Relaxed structures from a DFT study of Ge on Al's site next to a vacancy of O in Al2O3 (R-3c)

They can include metastable forms, forms that only their symmetry keeps from distorting, and reference structures, such as a clean host or a free molecule. Many lattices were held, and may come from another functional. Learned potentials proposed many of the starting structures, and made any amorphous part.

A supercell with the defect (75 Al, 1 Ge and 113 O atoms, net moment 1 μB), relaxed in HSE06:
189
Lattice="4.7596 10.9917 -4.3321 7.1393 -9.6178 -4.3321 -11.8989 -1.374 -4.3321" pbc="T T T"
Al 0.003 0 -11.078
Al 0.002 -2.75 -10.593
Al -2.377 1.375 -10.593
Al 2.386 1.373 -10.588
O -0.726 -1.264 -9.754
O -3.112 -5.377 -9.747
O -0.921 -4.123 -9.75
O -3.108 -2.858 -9.749
O 1.653 -2.855 -9.75
O 4.03 -1.267 -9.746
O -3.302 0.001 -9.746
O 1.457 -0.001 -9.746
O 6.216 0 -9.739
O -0.727 1.263 -9.745
O 4.013 1.257 -9.718
O -3.111 2.855 -9.737
O 1.652 2.857 -9.745
O -0.924 4.114 -9.746
O -3.11 5.381 -9.744
Al -4.759 -5.491 -8.901
Al -0.001 -5.51 -8.908
Al -2.377 -1.374 -8.931
Al 2.386 -1.374 -8.906
Al 7.139 -1.365 -8.911
Al 0.007 2.747 -8.909
Al 4.769 2.744 -8.91
Al -4.77 2.753 -8.914
Al -2.38 6.869 -8.907
Al -4.761 -8.243 -8.414
Al -2.375 -4.13 -8.432
Al 2.378 -4.12 -8.425
Al -4.765 -0.006 -8.434
Al 0.014 -0.004 -8.437
Al 4.763 0.004 -8.426
Al 9.513 0.004 -8.423
Al -2.379 4.127 -8.43
Al 2.385 4.119 -8.424
Al -4.758 8.246 -8.423
O -3.839 -9.617 -7.581
O -6.407 -8.357 -7.571
O -1.648 -8.358 -7.583
O -4.027 -6.76 -7.576
O 0.737 -6.753 -7.58
O -6.218 -5.498 -7.581
O -1.456 -5.495 -7.579
O 3.313 -5.485 -7.58
O -4.026 -4.24 -7.585
O 0.732 -4.235 -7.584
O 5.49 -4.219 -7.58
O -6.422 -2.646 -7.599
O -1.642 -2.641 -7.592
O 3.108 -2.636 -7.584
O 7.867 -2.634 -7.578
O -3.843 -1.382 -7.58
O 0.923 -1.377 -7.584
O 5.681 -1.37 -7.579
O 10.445 -1.369 -7.581
O -6.411 -0.113 -7.576
O -1.645 -0.113 -7.6
O 3.107 -0.114 -7.576
O 7.869 -0.112 -7.573
O 0.722 1.483 -7.573
O 5.487 1.488 -7.572
O 10.25 1.486 -7.578
O 3.3 2.749 -7.574
O 8.065 2.749 -7.572
O -6.217 2.759 -7.609
O -1.452 2.757 -7.581
O -4.025 4.002 -7.573
O 0.729 4.006 -7.58
O 5.489 4.012 -7.574
O -6.409 5.61 -7.585
O -1.652 5.601 -7.579
O 3.11 5.604 -7.581
O -3.839 6.866 -7.585
O 0.925 6.855 -7.581
O -6.409 8.133 -7.584
O -1.658 8.123 -7.58
O -4.035 9.725 -7.576
O -4.021 1.458 -7.549
Al -2.34 1.39 -6.775
Al -7.141 -6.87 -6.741
Al -2.371 -6.876 -6.742
Al 2.383 -6.85 -6.712
Al -4.776 -2.78 -6.749
Al 0.016 -2.759 -6.742
Al 4.758 -2.737 -6.741
Al 9.52 -2.744 -6.744
Al -7.154 1.392 -6.742
Al 2.381 1.373 -6.74
Al 7.139 1.374 -6.746
Al -4.761 5.503 -6.74
Al -0.001 5.492 -6.738
Al 4.76 5.496 -6.741
Al -2.376 9.625 -6.731
Al 2.373 -9.609 -6.337
Al -4.754 -5.512 -6.254
Al 0 -5.501 -6.261
Al -7.169 -1.378 -6.27
Al -2.347 -1.418 -6.308
Al 2.377 -1.37 -6.26
Al 7.138 -1.375 -6.262
Al 4.757 2.749 -6.259
Al -9.521 2.758 -6.253
Al -4.768 2.771 -6.269
Al 0.005 2.752 -6.256
Al -2.378 6.873 -6.26
Al 2.38 6.864 -6.254
Al 7.138 6.872 -6.259
Al 4.767 -5.478 -6.238
O -5.532 -1.587 -5.452
O -5.756 1.469 -5.462
O 4.032 -9.741 -5.405
O 1.66 -8.12 -5.399
O 6.404 -8.13 -5.42
O -0.919 -6.873 -5.414
O 3.852 -6.832 -5.375
O -3.104 -5.612 -5.414
O 1.65 -5.596 -5.412
O 6.419 -5.6 -5.404
O -5.485 -4.041 -5.413
O -0.728 -4.013 -5.418
O 4.029 -4 -5.411
O -8.072 -2.755 -5.419
O -3.301 -2.749 -5.42
O 1.458 -2.747 -5.416
O 6.216 -2.746 -5.415
O -10.248 -1.48 -5.417
O -0.724 -1.493 -5.424
O 4.024 -1.483 -5.421
O -7.867 0.106 -5.416
O 1.639 0.113 -5.415
O 6.41 0.112 -5.415
O -10.442 1.375 -5.414
O -0.961 1.359 -5.408
O 3.833 1.374 -5.412
O -7.894 2.649 -5.419
O -3.115 2.579 -5.393
O 1.643 2.634 -5.411
O 6.412 2.635 -5.41
O -5.486 4.247 -5.419
O -0.736 4.227 -5.413
O 4.027 4.234 -5.416
O -3.3 5.492 -5.42
O 1.454 5.489 -5.415
O 6.218 5.501 -5.42
O -0.727 6.756 -5.416
O 4.032 6.758 -5.416
O 1.665 8.338 -5.394
O 6.405 8.356 -5.419
O 3.843 9.622 -5.421
Ge -4.483 -0.032 -4.908
Al 4.749 -8.246 -4.577
Al -2.379 -4.126 -4.569
Al 2.377 -4.12 -4.569
Al -9.509 0.006 -4.566
Al -0.013 -0.01 -4.575
Al 4.757 -0.003 -4.578
Al -2.381 4.141 -4.563
Al 2.38 4.122 -4.57
Al 4.758 8.247 -4.574
Al 2.381 -6.871 -4.084
Al -4.765 -2.761 -4.071
Al -0.003 -2.755 -4.091
Al 4.754 -2.752 -4.097
Al -7.096 1.341 -4.077
Al 2.371 1.372 -4.093
Al 0.002 5.504 -4.088
Al 4.756 5.503 -4.099
Al -2.349 1.457 -3.987
O 0.92 -4.121 -3.251
O 0.717 -1.259 -3.251
O -1.484 -0.002 -3.276
O 3.291 -0.002 -3.252
O 0.714 1.265 -3.251
O 3.1 2.859 -3.253
O 3.107 5.389 -3.255
O 3.105 -5.38 -3.241
O -1.645 -2.867 -3.247
O 3.103 -2.859 -3.25
O -4.009 -1.335 -3.195
O -6.259 0.015 -3.173
O -1.618 2.908 -3.229
O 0.925 4.13 -3.244
O -3.935 1.333 -3.125
Al -2.378 -1.386 -2.389
Al 2.369 -1.378 -2.406
Al 0.022 2.761 -2.387
Al 0.004 0.005 -1.92
